Relaxed crystal structures

U2PS (R-3m), relaxed in r2SCAN:
{"group": "R-3m", "cell": {"a": 3.891, "c": 20.577}, "sites": [["U", "6c", 0, 0, 0.2506], ["P", "3a", 0, 0, 0], ["S", "3b", 0, 0, 0.5]]}

U5Si2P2 (Cmce), relaxed in r2SCAN:
{"group": "Cmce", "cell": {"a": 14.331, "b": 7.521, "c": 7.594}, "sites": [["U", "4a", 0, 0, 0], ["U", "16g", 0.1415, 0.3211, 0.1746], ["Si", "8f", 0, 0.1181, 0.3807], ["P", "8d", 0.2044, 0, 0]]}

U5P2S3 (R-3m), relaxed in r2SCAN:
{"group": "R-3m", "cell": {"a": 3.869, "c": 51.43}, "sites": [["U", "3b", 0, 0, 0.5], ["U", "6c", 0, 0, 0.1002], ["U", "6c", 0, 0, 0.2997], ["S", "3a", 0, 0, 0], ["S", "6c", 0, 0, 0.1997], ["P", "6c", 0, 0, 0.4003]]}

U5BP2S2 (R-3m), relaxed in r2SCAN:
{"group": "R-3m", "cell": {"a": 3.869, "c": 50.115}, "sites": [["U", "3b", 0, 0, 0.5], ["U", "6c", 0, 0, 0.0983], ["U", "6c", 0, 0, 0.3053], ["B", "3a", 0, 0, 0], ["P", "6c", 0, 0, 0.201], ["S", "6c", 0, 0, 0.3973]]}

U8P3S4 (R-3m), relaxed in r2SCAN:
{"group": "R-3m", "cell": {"a": 7.772, "c": 20.416}, "sites": [["U", "6c", 0, 0, 0.2506], ["U", "18h", 0.502, 0.498, 0.2521], ["P", "9e", 0.5, 0, 0], ["S", "3b", 0, 0, 0.5], ["S", "9d", 0.5, 0, 0.5]]}
